Relaxed structures: P-1 In4Sn3O12(001) on R-3 MgPdF6(0001)

2 cells of In4Sn3O12(001) on 4 of MgPdF6(0001), with [110] along [1-100]; the film is strained by +4.7% and +2.2% in the plane and −3.2% along its normal. The learned potential PET-MAD placed the film on the substrate, for up to three pairs of terminations. DFT then relaxed up to 6 Å on each side of the interface, with the rest of the substrate held and the rest of the film rigid, and the same atoms of each slab alone.

The interface (96 F, 32 In, 16 Mg, 96 O, 16 Pd and 24 Sn atoms), relaxed in r2SCAN+rVV10:
280
Lattice="-7.2885 -4.208 0 4.859 -8.416 0 0 0 53.76" pbc="T T F"
F -1.829 -8.54 6.727
F -4.259 -4.332 6.727
F -1.681 -11.185 6.79
F 0.985 -9.843 6.756
F 3.28 -8.428 6.838
F -4.111 -6.977 6.79
F 0.881 -6.87 6.782
F 3.22 -5.705 6.801
F -1.444 -5.635 6.756
F 0.851 -4.22 6.838
F -1.549 -2.662 6.782
F 0.79 -1.497 6.801
Mg 0.042 -11.19 7.714
Mg -2.387 -6.982 7.714
Pd -2.565 -9.896 7.857
Pd -4.995 -5.688 7.857
Pd 0.127 -5.561 7.861
Pd -2.302 -1.354 7.861
F -0.838 -9.855 8.928
F -3.264 -8.402 8.935
F -0.806 -7.052 8.92
F -3.267 -5.646 8.928
F -5.694 -4.194 8.935
F -3.236 -2.844 8.92
F 1.614 -8.508 9.045
F 1.633 -5.569 9.05
F -0.816 -4.3 9.045
F -0.796 -1.361 9.05
F -3.23 -11.211 9.075
F -5.659 -7.003 9.075
Mg 0.036 -8.408 10.182
Mg 4.833 -8.424 10.221
Mg -2.394 -4.2 10.182
Mg 2.404 -4.216 10.221
F -1.556 -11.27 11.319
F 0.736 -9.849 11.319
F -1.609 -8.336 11.319
F 3.25 -8.336 11.319
F -3.986 -7.062 11.319
F 0.874 -7.062 11.319
F -1.694 -5.641 11.319
F 3.165 -5.641 11.319
F -4.039 -4.128 11.319
F 0.82 -4.128 11.319
F -1.556 -2.854 11.319
F 0.736 -1.433 11.319
Pd -2.429 -7.013 12.434
Pd 2.43 -7.013 12.434
Pd -4.859 -2.805 12.434
Pd 0 -2.805 12.434
F -0.82 -9.898 13.55
F -3.165 -8.385 13.55
F 1.694 -8.385 13.55
F -0.874 -6.965 13.55
F 3.986 -6.965 13.55
F -3.25 -5.69 13.55
F 1.609 -5.69 13.55
F -5.595 -4.177 13.55
F -0.736 -4.177 13.55
F -3.303 -2.757 13.55
F 1.556 -2.756 13.55
F -0.82 -1.482 13.55
Mg -2.43 -9.819 14.688
Mg -4.859 -5.611 14.688
Mg 0 -5.611 14.688
Mg -2.429 -1.403 14.688
F -1.694 -11.252 15.826
F -4.039 -9.739 15.826
F 0.82 -9.739 15.826
F -1.556 -8.465 15.826
F 3.303 -8.465 15.826
F -4.123 -7.044 15.826
F 0.736 -7.044 15.826
F -6.468 -5.531 15.826
F -1.609 -5.531 15.826
F -3.986 -4.257 15.826
F 0.873 -4.257 15.826
F -1.694 -2.836 15.826
Pd 0 -8.416 16.941
Pd -2.43 -4.208 16.941
Pd 2.429 -4.208 16.941
Pd 0 0 16.941
F -0.739 -9.796 18.035
F -0.814 -7.093 18.043
F 4.027 -7.099 18.045
F 1.722 -5.621 18.021
F -3.315 -8.397 18.058
F 1.556 -8.372 18.057
F -3.163 -5.587 18.05
F -5.739 -4.179 18.056
F -0.886 -4.09 18.067
F -3.254 -2.9 18.063
F 1.617 -2.879 18.072
F -0.724 -1.33 18.109
Mg -0.005 -11.209 19.208
Mg -2.452 -7.051 19.182
Mg 2.45 -7.045 19.227
Mg 0.007 -2.739 19.27
F -1.434 -5.668 20.143
F 0.87 -4.349 20.088
F -1.728 -11.233 20.19
F 0.878 -9.806 20.303
F -1.683 -8.474 20.258
F -4.255 -4.385 20.26
F 0.87 -7.073 20.449
F 3.247 -5.672 20.424
F -1.707 -2.49 20.353
F -4.013 -7.021 20.468
F 3.115 -8.365 20.588
F 0.849 -1.673 20.774
Pd 0.078 -5.566 21.296
Pd -2.382 -9.898 21.387
Pd 2.309 -9.745 21.623
Pd -4.725 -5.659 21.61
F -0.689 -3.996 22.024
F -0.68 -9.877 22.253
F -2.961 -5.533 22.321
F -3.008 -11.227 22.543
F -0.71 -6.721 22.637
F 1.509 -5.374 22.567
F -3.325 -2.786 22.626
F -2.825 -8.53 22.693
F -5.476 -4.235 22.668
F -1.176 -1.425 22.912
F 1.436 -8.656 23.045
F -4.976 -6.837 23.147
Mg -2.127 -4.117 23.296
Mg -0.997 -8.486 23.572
O -0.686 -4.178 24.543
O -1.538 -10.049 24.674
In 0.993 -5.313 24.702
In -5.224 -3.301 24.666
O -3.511 -4.555 24.783
O 2.534 -6.673 24.914
O -0.05 -7.577 25.076
O -6.118 -5.363 25.141
Sn 1.839 -8.461 25.427
Sn -4.347 -6.312 25.407
O -4.702 -8.266 25.652
O -3.423 -1.983 25.651
In -3.008 -10.335 26.062
In -1.749 -4.101 26.253
O 3.595 -8.34 26.548
O -2.513 -6.263 26.481
O -1.001 -11.69 26.787
O 0.232 -5.409 26.792
Sn -0.746 -7.219 26.997
Sn 0.474 -0.886 27.026
O -1.807 -8.925 27.394
O 0.992 -8.303 27.421
O -0.584 -2.63 27.41
O -5.079 -6.22 27.451
In 0.542 -10.523 27.683
In 1.785 -4.233 27.735
O 3.189 -5.921 27.951
O -2.923 -3.833 27.989
In 2.736 -7.896 28.715
In -3.351 -5.817 28.741
O -1.317 -6.659 28.889
O -0.102 -0.373 28.918
Sn -2.539 -9.28 29.267
Sn -1.336 -2.949 29.29
O -0.779 -10.542 29.364
O 2.057 -9.915 29.373
O -4.011 -7.828 29.398
O 0.432 -4.229 29.373
O 1.204 -7.355 30.307
O -4.869 -5.251 30.307
O -3.234 -10.933 30.355
O -2.019 -4.621 30.355
Sn -0.255 -5.891 30.45
Sn -6.329 -3.787 30.45
O -1.505 -8.52 30.872
O -0.29 -2.208 30.872
In 0.547 -9.363 31.007
In 1.762 -3.051 31.007
O 1.306 -5.026 31.701
O -4.768 -2.922 31.701
In 2.696 -6.802 31.97
In -3.377 -4.698 31.97
O 2.222 -8.971 32.306
O -3.852 -6.867 32.306
O -1.04 -6.25 32.339
O -7.114 -4.146 32.339
Sn -2.153 -7.995 32.75
Sn -0.938 -1.683 32.75
O -3.159 -9.8 33.095
O -1.944 -3.488 33.095
O -0.396 -9.026 33.309
O 0.819 -2.714 33.309
In -0.933 -11.241 33.565
In 0.282 -4.929 33.565
O 1.616 -6.75 33.839
O -4.457 -4.646 33.839
Sn 1.276 -8.654 34.569
O -2.848 -7.464 34.609
Sn -4.798 -6.55 34.569
O -1.634 -1.152 34.609
In 3.35 -5.812 35.098
In -2.724 -3.708 35.098
O 0.621 -10.593 35.247
O 1.836 -4.281 35.247
O -2.097 -11.291 35.272
O -0.882 -4.979 35.272
O 2.491 -7.593 36.127
O -3.583 -5.489 36.127
O -0.227 -8.292 36.154
O 0.988 -1.98 36.154
In -1.742 -6.761 36.301
In -0.527 -0.449 36.301
Sn -0.881 -10.23 36.832
O -2.833 -9.321 36.793
Sn 0.333 -3.918 36.832
O -1.618 -3.009 36.793
O -0.01 -5.822 37.558
O -6.084 -3.718 37.558
In 1.326 -7.641 37.832
In -4.747 -5.537 37.832
O 0.792 -9.856 38.092
O 2.007 -3.544 38.092
O 3.551 -9.083 38.303
O -2.523 -6.979 38.303
Sn -3.526 -8.785 38.651
Sn -2.311 -2.473 38.651
O -1.827 -9.913 39.089
O 2.647 -6.321 39.061
O -3.427 -4.216 39.061
O -0.612 -3.601 39.089
In -2.305 -12.082 39.427
In -1.09 -5.77 39.427
O 0.301 -7.546 39.697
O -5.773 -5.442 39.697
In -0.152 -9.522 40.389
In 1.063 -3.21 40.389
O -4.176 -8.26 40.528
O -2.961 -1.948 40.528
Sn 1.86 -6.682 40.95
Sn -4.214 -4.578 40.95
O 3.62 -7.955 41.039
O -2.453 -5.851 41.039
O -0.813 -11.531 41.093
O 0.401 -5.219 41.093
O -1.706 -8.976 42.001
O 1.145 -8.347 42.048
O -4.929 -6.243 42.048
O -0.491 -2.664 42.001
Sn -3.17 -7.51 42.164
Sn -1.956 -1.198 42.164
O 2.918 -5.884 42.494
O -3.155 -3.78 42.494
In -2.377 -11.014 42.647
In -1.162 -4.702 42.647
O -1.626 -6.658 43.474
O -0.412 -0.346 43.474
In -0.231 -8.34 43.647
In 0.983 -2.028 43.647
O -0.611 -10.556 43.899
O 0.604 -4.244 43.899
O -3.883 -7.866 44.073
O -2.668 -1.554 44.073
Sn 2.346 -5.388 44.393
Sn -3.727 -3.284 44.393
O 1.263 -7.135 44.546
O -4.81 -5.031 44.546
O -3.227 -10.634 44.872
O -2.012 -4.322 44.872
In 3.441 -8.675 45.469
In -2.633 -6.571 45.469
O -1.113 -8.492 45.742
O 0.101 -2.18 45.742
Sn -1.418 -10.488 45.839
Sn -0.203 -4.176 45.839
O 1.61 -5.027 46.278
O -4.464 -2.923 46.278
In 0.707 -7.169 46.602
In -5.367 -5.065 46.602
O -2.119 -12.19 46.692
O -0.904 -5.878 46.692
O 2.157 -8.446 47.033
O -3.916 -6.342 47.033

The strained slab of P-1 In4Sn3O12(001) alone (32 In, 96 O and 24 Sn atoms), relaxed in r2SCAN+rVV10:
152
Lattice="-7.2885 -4.208 0 4.859 -8.416 0 0 0 35.84" pbc="T T F"
O -1.802 -10.453 6.614
O -0.587 -4.141 6.614
O 2.465 -6.719 6.945
O -3.609 -4.615 6.945
In 0.848 -5.434 7.029
In -5.226 -3.331 7.029
O -0.046 -7.572 7.355
O -6.12 -5.468 7.355
Sn 1.765 -8.418 7.799
Sn -4.309 -6.314 7.799
O -4.6 -8.306 7.873
O -3.385 -1.994 7.873
In -3.1 -10.215 8.154
In -1.885 -3.903 8.154
O 3.576 -8.287 8.759
O -2.498 -6.183 8.759
O 0.32 -5.474 9.09
O -5.753 -3.37 9.09
Sn -0.779 -7.209 9.232
Sn 0.436 -0.897 9.232
O -1.83 -8.937 9.557
O -0.615 -2.625 9.557
O 0.966 -8.351 9.73
O -5.108 -6.247 9.73
In 0.582 -10.569 9.984
In 1.797 -4.257 9.984
O 3.198 -5.936 10.145
O -2.875 -3.832 10.144
In 2.745 -7.89 10.97
In -3.329 -5.786 10.97
O -1.336 -6.708 11.133
O -0.121 -0.396 11.133
Sn -2.541 -9.285 11.458
Sn -1.326 -2.973 11.458
O -0.8 -10.542 11.594
O 2.062 -9.943 11.614
O -4.011 -7.839 11.614
O 0.414 -4.23 11.594
O 1.188 -7.367 12.522
O -4.886 -5.263 12.522
O -3.25 -10.945 12.57
O -2.035 -4.633 12.57
Sn -0.271 -5.903 12.665
Sn -6.345 -3.799 12.665
O -1.521 -8.531 13.087
O -0.307 -2.219 13.087
In 0.53 -9.375 13.222
In 1.745 -3.063 13.222
O 1.29 -5.037 13.916
O -4.784 -2.933 13.916
In 2.68 -6.814 14.185
In -3.394 -4.71 14.185
O 2.206 -8.983 14.521
O -3.868 -6.879 14.521
O -1.056 -6.262 14.554
O -7.13 -4.158 14.554
Sn -2.17 -8.007 14.965
Sn -0.955 -1.695 14.965
O -3.175 -9.811 15.31
O -1.961 -3.499 15.31
O -0.412 -9.038 15.524
O 0.802 -2.726 15.524
In -0.949 -11.253 15.78
In 0.265 -4.941 15.78
O 1.6 -6.761 16.054
O -4.474 -4.657 16.054
Sn 1.26 -8.666 16.784
O -2.865 -7.475 16.824
Sn -4.814 -6.562 16.784
O -1.65 -1.163 16.824
In 3.333 -5.824 17.313
In -2.741 -3.72 17.313
O -2.113 -11.303 17.487
O 0.605 -10.605 17.462
O -0.898 -4.991 17.487
O 1.82 -4.293 17.462
O 2.475 -7.604 18.342
O -3.599 -5.5 18.342
O -0.243 -8.304 18.369
O 0.972 -1.992 18.369
In -1.758 -6.773 18.516
In -0.543 -0.461 18.516
Sn -0.898 -10.242 19.047
O -2.849 -9.333 19.008
Sn 0.317 -3.93 19.047
O -1.635 -3.021 19.008
O -0.027 -5.834 19.773
O -6.101 -3.73 19.773
In 1.31 -7.653 20.047
In -4.764 -5.549 20.047
O 0.775 -9.868 20.307
O 1.99 -3.556 20.307
O 3.535 -9.095 20.519
O -2.539 -6.991 20.519
Sn -3.542 -8.797 20.866
Sn -2.328 -2.485 20.866
O -1.843 -9.925 21.303
O 2.63 -6.332 21.276
O -3.444 -4.228 21.276
O -0.628 -3.613 21.303
In -2.321 -12.094 21.642
In -1.107 -5.782 21.642
O 0.285 -7.558 21.912
O -5.789 -5.454 21.912
In -0.168 -9.534 22.604
In 1.047 -3.222 22.604
O -4.192 -8.272 22.744
O -2.977 -1.96 22.744
Sn 1.843 -6.694 23.165
Sn -4.23 -4.59 23.165
O -0.83 -11.542 23.308
O 3.604 -7.967 23.254
O -2.47 -5.863 23.254
O 0.385 -5.23 23.308
O -1.722 -8.988 24.215
O -0.507 -2.676 24.215
O 1.128 -8.358 24.264
O -4.945 -6.254 24.264
Sn -3.187 -7.522 24.379
Sn -1.972 -1.21 24.379
O 2.902 -5.896 24.709
O -3.172 -3.792 24.709
In -2.393 -11.026 24.861
In -1.178 -4.714 24.861
O -1.643 -6.67 25.689
O -0.428 -0.358 25.689
In -0.248 -8.352 25.862
In 0.967 -2.04 25.862
O -0.628 -10.568 26.114
O 0.587 -4.256 26.114
O -3.899 -7.878 26.288
O -2.685 -1.566 26.288
Sn 2.33 -5.399 26.608
Sn -3.744 -3.295 26.608
O 1.247 -7.147 26.761
O -4.827 -5.043 26.761
O -3.244 -10.646 27.087
O -2.029 -4.333 27.087
In 3.424 -8.687 27.684
In -2.649 -6.583 27.684
O -1.13 -8.504 27.958
O 0.085 -2.192 27.958
Sn -1.435 -10.5 28.054
Sn -0.22 -4.188 28.054
O 1.594 -5.039 28.493
O -4.48 -2.935 28.493
In 0.69 -7.181 28.817
In -5.383 -5.077 28.817
O -2.135 -12.201 28.907
O -0.92 -5.889 28.907
O 2.141 -8.458 29.248
O -3.933 -6.354 29.248

The interface (96 F, 32 In, 16 Mg, 96 O, 16 Pd and 24 Sn atoms), relaxed in r2SCAN+rVV10:
280
Lattice="-7.2885 -4.208 0 4.859 -8.416 0 0 0 53.76" pbc="T T F"
F -1.829 -8.54 6.747
F -4.259 -4.332 6.747
F -1.681 -11.185 6.811
F 0.985 -9.843 6.777
F -4.111 -6.977 6.811
F 0.881 -6.87 6.803
F 3.22 -5.705 6.822
F -1.444 -5.635 6.777
F -1.549 -2.662 6.803
F 0.79 -1.497 6.822
F 3.28 -8.428 6.859
F 0.851 -4.22 6.859
Mg 0.042 -11.19 7.735
Mg -2.387 -6.982 7.735
Pd -2.565 -9.896 7.878
Pd -4.995 -5.688 7.878
Pd 0.127 -5.561 7.882
Pd -2.302 -1.354 7.882
F -0.838 -9.855 8.949
F -0.806 -7.052 8.94
F -3.267 -5.646 8.949
F -3.236 -2.844 8.94
F -3.264 -8.402 8.956
F -5.694 -4.194 8.956
F -3.23 -11.211 9.096
F 1.614 -8.508 9.065
F -5.659 -7.003 9.096
F 1.633 -5.569 9.071
F -0.816 -4.3 9.065
F -0.796 -1.361 9.071
Mg 0.036 -8.408 10.203
Mg 4.833 -8.424 10.242
Mg -2.394 -4.2 10.203
Mg 2.404 -4.216 10.242
F -1.556 -11.27 11.339
F 0.736 -9.849 11.339
F -1.609 -8.336 11.339
F 3.25 -8.336 11.339
F -3.986 -7.062 11.339
F 0.874 -7.062 11.339
F -1.694 -5.641 11.339
F 3.165 -5.641 11.339
F -4.039 -4.128 11.339
F 0.82 -4.128 11.339
F -1.556 -2.854 11.339
F 0.736 -1.433 11.339
Pd -2.429 -7.013 12.455
Pd 2.43 -7.013 12.455
Pd -4.859 -2.805 12.455
Pd 0 -2.805 12.455
F -0.82 -9.898 13.57
F -3.165 -8.385 13.57
F 1.694 -8.385 13.57
F -0.874 -6.965 13.57
F 3.986 -6.965 13.57
F -3.25 -5.69 13.57
F 1.609 -5.69 13.57
F -5.595 -4.177 13.57
F -0.736 -4.177 13.57
F -3.303 -2.757 13.57
F 1.556 -2.756 13.57
F -0.82 -1.482 13.57
Mg -2.43 -9.819 14.708
Mg -4.859 -5.611 14.708
Mg 0 -5.611 14.708
Mg -2.429 -1.403 14.708
F -1.694 -11.252 15.846
F -4.039 -9.739 15.846
F 0.82 -9.739 15.846
F -1.556 -8.465 15.846
F 3.303 -8.465 15.846
F -4.123 -7.044 15.846
F 0.736 -7.044 15.846
F -6.468 -5.531 15.846
F -1.609 -5.531 15.846
F -3.986 -4.257 15.846
F 0.873 -4.257 15.846
F -1.694 -2.836 15.846
Pd 0 -8.416 16.962
Pd -2.43 -4.208 16.962
Pd 2.429 -4.208 16.962
Pd 0 0 16.962
F -0.73 -9.789 18.081
F -3.307 -8.391 18.073
F 1.548 -8.295 18.085
F -0.825 -7.105 18.075
F 4.047 -7.086 18.089
F -3.175 -5.58 18.059
F 1.715 -5.542 18.131
F -5.747 -4.186 18.084
F -0.875 -4.158 18.075
F -3.243 -2.886 18.065
F 1.582 -2.887 18.05
F -0.714 -1.402 18.053
Mg -2.444 -7.003 19.214
Mg -4.875 -2.835 19.206
Mg 2.459 -6.955 19.298
Mg 0.017 -2.832 19.25
F 1.046 -9.858 20.144
F -4.206 -7.008 20.147
F 3.332 -8.542 20.177
F -1.804 -8.517 20.317
F -1.504 -5.616 20.272
F -4.154 -4.257 20.303
F -1.626 -11.178 20.43
F 0.767 -6.728 20.379
F -1.56 -2.881 20.481
F 0.765 -1.465 20.495
F 0.671 -4.177 20.585
F 3.268 -5.806 20.778
Pd -2.341 -1.381 21.346
Pd -4.832 -5.72 21.405
Pd -2.302 -9.841 21.616
Pd -0.115 -5.571 21.622
F 1.762 -8.206 22.052
F -3.097 -5.751 22.176
F -0.528 -9.8 22.317
F -5.439 -7.086 22.519
F -0.836 -7.042 22.637
F -3.18 -2.603 22.583
F -0.971 -1.269 22.733
F -2.974 -8.432 22.779
F -5.196 -4.414 22.814
F -2.61 -11.104 23.038
F 1.211 -5.609 22.981
F -1.069 -4.494 22.978
Mg 0.348 -8.415 23.302
Mg -3.291 -4.406 23.549
O 1.813 -8.712 24.538
O -3.834 -6.099 24.619
O -0.991 -8.82 24.759
Sn -2.656 -7.662 24.867
O 0.186 -2.541 24.863
Sn -1.419 -1.369 24.85
O -2.437 -3.365 25.033
O -3.621 -9.522 25.125
In -1.851 -10.709 25.291
In -0.462 -4.455 25.319
O -0.019 -0.024 25.649
O -1.065 -6.394 25.679
In -5.38 -6.295 26.067
In 0.708 -8.488 26.271
O -0.034 -10.593 26.534
O 1.242 -4.217 26.599
O -3.342 -7.614 26.847
O -2.138 -1.381 26.824
Sn 2.96 -5.261 27.029
Sn -3.14 -3.199 26.992
O -4.186 -4.915 27.248
O 1.946 -7.039 27.264
O -2.567 -10.514 27.524
O -1.353 -4.194 27.487
In 4.273 -8.528 27.745
In -1.786 -6.402 27.738
O 0.711 -1.89 27.93
O -0.532 -8.236 27.972
Sn -0.841 -10.135 28.742
Sn 0.394 -3.785 28.712
O -3.793 -2.643 28.849
O 2.286 -4.769 28.885
In 1.268 -7.241 29.299
In -4.811 -5.158 29.28
O -1.492 -12.066 29.42
O -0.274 -5.736 29.389
O 3.107 -8.492 29.451
O -2.957 -6.377 29.452
O -2.292 -9.712 30.311
O 0.425 -9.013 30.284
O -5.649 -6.909 30.284
O -1.078 -3.4 30.311
In -3.808 -8.181 30.458
In -2.593 -1.869 30.458
Sn -2.947 -11.651 30.989
O 2.39 -6.534 30.95
Sn -1.733 -5.339 30.989
O -3.684 -4.429 30.95
O -2.076 -7.243 31.715
O -0.862 -0.931 31.715
In -0.74 -9.062 31.989
In 0.475 -2.75 31.989
O -1.274 -11.277 32.249
O -0.059 -4.965 32.249
O -4.589 -8.4 32.461
O -3.374 -2.088 32.461
Sn 1.697 -5.997 32.808
Sn -4.377 -3.893 32.808
O 0.581 -7.741 33.219
O 3.396 -7.126 33.246
O -5.493 -5.637 33.219
O -2.678 -5.021 33.246
In 2.918 -9.295 33.584
In -3.156 -7.191 33.584
O -1.765 -8.966 33.854
O -0.55 -2.654 33.854
In -2.217 -10.942 34.546
In -1.003 -4.63 34.546
O 1.047 -5.472 34.686
O -5.027 -3.368 34.686
Sn -0.206 -8.103 35.107
Sn 1.009 -1.791 35.107
O 1.555 -9.375 35.196
O -4.519 -7.271 35.196
O -1.665 -6.639 35.25
O -0.45 -0.327 35.25
O -0.921 -9.767 36.206
O 3.517 -6.189 36.158
O -2.557 -4.085 36.158
O 0.294 -3.455 36.206
Sn 2.057 -4.725 36.301
Sn -4.016 -2.621 36.301
O 0.807 -7.353 36.723
O -5.266 -5.249 36.723
In 2.859 -8.196 36.858
In -3.215 -6.092 36.858
O -3.67 -8.067 37.552
O -2.455 -1.755 37.552
In -2.28 -9.844 37.821
In -1.065 -3.532 37.821
O -2.754 -12.012 38.156
O -1.539 -5.7 38.156
O 1.272 -5.083 38.19
O -4.801 -2.98 38.19
Sn 0.159 -6.828 38.601
Sn -5.915 -4.724 38.601
O -0.847 -8.633 38.946
O 0.368 -2.321 38.946
O 1.917 -7.859 39.16
O -4.157 -5.755 39.16
In 1.379 -10.075 39.416
In -4.694 -7.971 39.416
O -3.36 -9.791 39.69
O -2.145 -3.479 39.69
Sn 3.589 -7.488 40.419
Sn -2.485 -5.384 40.419
O -0.536 -6.297 40.46
O -6.61 -4.193 40.46
In -1.626 -8.853 40.949
In -0.412 -2.541 40.949
O 0.215 -10.125 41.123
O 2.934 -9.427 41.098
O -3.14 -7.323 41.098
O 1.43 -3.813 41.123
O -2.485 -10.634 41.978
O 2.086 -7.126 42.005
O -3.988 -5.021 42.005
O -1.27 -4.322 41.978
In 0.558 -5.582 42.179
In -5.516 -3.478 42.179
O -0.442 -8.058 42.552
O 0.772 -1.746 42.552
Sn 1.429 -9.072 42.672
Sn -4.644 -6.968 42.672
O 2.288 -4.64 43.489
O -3.786 -2.536 43.489
In 3.564 -6.41 43.629
In -2.51 -4.306 43.629
O 3.194 -8.634 43.874
O -2.88 -6.53 43.874
O -0.061 -5.831 44.235
O -6.135 -3.727 44.235
Sn -1.088 -7.583 44.423
Sn 0.126 -1.271 44.423
O -2.201 -9.363 44.5
O -0.987 -3.051 44.5
O 0.591 -8.703 44.856
O -5.483 -6.599 44.856
In -0.009 -10.852 45.476
In 1.206 -4.54 45.476
O 2.853 -6.438 45.736
O -3.221 -4.334 45.736
In 2.404 -8.469 45.949
In -3.669 -6.365 45.949
O -1.843 -7.441 46.327
O -0.628 -1.129 46.327
Sn -2.796 -9.364 46.444
Sn -1.582 -3.052 46.444
O -4.381 -8.189 46.778
O -3.167 -1.877 46.778
O -1.395 -10.56 47.018
O -0.18 -4.247 47.018

The strained slab of P-1 In4Sn3O12(001) alone (32 In, 96 O and 24 Sn atoms), relaxed in r2SCAN+rVV10:
152
Lattice="-7.2885 -4.208 0 4.859 -8.416 0 0 0 35.84" pbc="T T F"
O 2.01 -8.617 6.627
O -4.063 -6.513 6.627
O -1.075 -8.87 6.866
O 0.14 -2.557 6.866
Sn -2.661 -7.702 7.201
Sn -1.446 -1.39 7.201
O -3.616 -9.618 7.313
O -2.401 -3.306 7.313
In -1.795 -10.699 7.69
In -0.581 -4.387 7.69
O -1.036 -6.411 7.9
O -7.11 -4.307 7.9
In 0.619 -8.32 8.167
In -5.455 -6.215 8.167
O 0.019 -10.477 8.778
O 1.234 -4.165 8.778
O -3.258 -7.701 9.143
O -2.043 -1.389 9.143
Sn 2.918 -5.276 9.21
Sn -3.156 -3.172 9.21
O 1.89 -7.022 9.391
O -4.184 -4.918 9.391
O -2.575 -10.53 9.762
O -1.36 -4.218 9.762
In 4.342 -8.548 10.01
In -1.732 -6.444 10.01
O -0.466 -8.221 10.131
O 0.749 -1.909 10.131
Sn -0.802 -10.094 10.951
Sn 0.413 -3.782 10.951
O 2.275 -4.792 11.081
O -3.799 -2.688 11.081
In 1.287 -7.259 11.456
In -4.787 -5.155 11.456
O -1.475 -12.066 11.627
O -0.26 -5.754 11.627
O 3.11 -8.481 11.667
O -2.964 -6.377 11.667
O -2.292 -9.717 12.519
O 0.426 -9.017 12.492
O -5.648 -6.913 12.492
O -1.077 -3.405 12.519
In -3.807 -8.186 12.666
In -2.592 -1.874 12.666
Sn -2.946 -11.655 13.197
O 2.391 -6.538 13.158
Sn -1.732 -5.343 13.197
O -3.683 -4.434 13.158
O -2.076 -7.247 13.922
O -0.861 -0.935 13.922
In -0.739 -9.066 14.197
In 0.476 -2.754 14.197
O -1.273 -11.281 14.457
O -0.058 -4.969 14.457
O -4.588 -8.404 14.668
O -3.373 -2.092 14.668
Sn 1.698 -6.002 15.015
Sn -4.376 -3.898 15.015
O 0.582 -7.745 15.426
O -5.492 -5.641 15.426
O 3.397 -7.13 15.453
O -2.677 -5.026 15.453
In 2.919 -9.299 15.792
In -3.155 -7.195 15.792
O -1.764 -8.971 16.062
O -0.549 -2.659 16.062
In -2.216 -10.947 16.754
In -1.002 -4.635 16.754
O 1.048 -5.476 16.893
O -5.026 -3.372 16.893
Sn -0.205 -8.107 17.314
Sn 1.01 -1.795 17.314
O 1.556 -9.38 17.404
O -4.518 -7.276 17.404
O -1.664 -6.643 17.458
O -0.449 -0.331 17.458
O -0.92 -9.771 18.413
O 3.518 -6.193 18.365
O -2.556 -4.089 18.365
O 0.295 -3.459 18.413
Sn 2.058 -4.729 18.509
Sn -4.015 -2.625 18.509
O 0.808 -7.357 18.93
O -5.266 -5.253 18.93
In 2.86 -8.201 19.066
In -3.214 -6.097 19.066
O -3.669 -8.071 19.76
O -2.454 -1.759 19.76
In -2.279 -9.848 20.029
In -1.064 -3.536 20.029
O -2.753 -12.017 20.364
O -1.538 -5.705 20.364
O 1.273 -5.088 20.398
O -4.801 -2.984 20.398
Sn 0.16 -6.833 20.809
Sn -5.914 -4.729 20.809
O -0.846 -8.637 21.153
O 0.369 -2.325 21.153
O 1.917 -7.864 21.368
O -4.156 -5.76 21.368
In 1.38 -10.079 21.624
In -4.693 -7.975 21.624
O -3.359 -9.795 21.898
O -2.144 -3.483 21.898
Sn 3.59 -7.492 22.627
Sn -2.484 -5.388 22.627
O -0.535 -6.301 22.668
O -6.609 -4.197 22.668
In -1.626 -8.858 23.157
In -0.411 -2.546 23.157
O 0.216 -10.129 23.33
O 2.934 -9.431 23.306
O -3.139 -7.327 23.306
O 1.431 -3.817 23.33
O -2.484 -10.638 24.186
O 2.087 -7.13 24.212
O -3.987 -5.026 24.212
O -1.269 -4.326 24.186
In 0.559 -5.586 24.386
In -5.515 -3.482 24.386
O -0.441 -8.062 24.759
O 0.773 -1.75 24.759
Sn 1.43 -9.076 24.879
Sn -4.644 -6.972 24.879
O 2.289 -4.644 25.697
O -3.785 -2.54 25.697
In 3.564 -6.414 25.836
In -2.509 -4.31 25.836
O 3.195 -8.638 26.082
O -2.879 -6.534 26.082
O -0.061 -5.835 26.443
O -6.134 -3.731 26.443
Sn -1.087 -7.587 26.63
Sn 0.127 -1.275 26.63
O -2.2 -9.368 26.707
O -0.986 -3.056 26.707
O 0.592 -8.707 27.064
O -5.482 -6.603 27.064
In -0.008 -10.856 27.683
In 1.206 -4.544 27.683
O 2.854 -6.442 27.944
O -3.22 -4.338 27.944
In 2.405 -8.473 28.157
In -3.668 -6.369 28.157
O -1.842 -7.445 28.534
O -0.627 -1.133 28.534
Sn -2.795 -9.368 28.652
Sn -1.581 -3.056 28.652
O -4.381 -8.193 28.986
O -3.166 -1.881 28.986
O -1.394 -10.564 29.226
O -0.179 -4.252 29.226
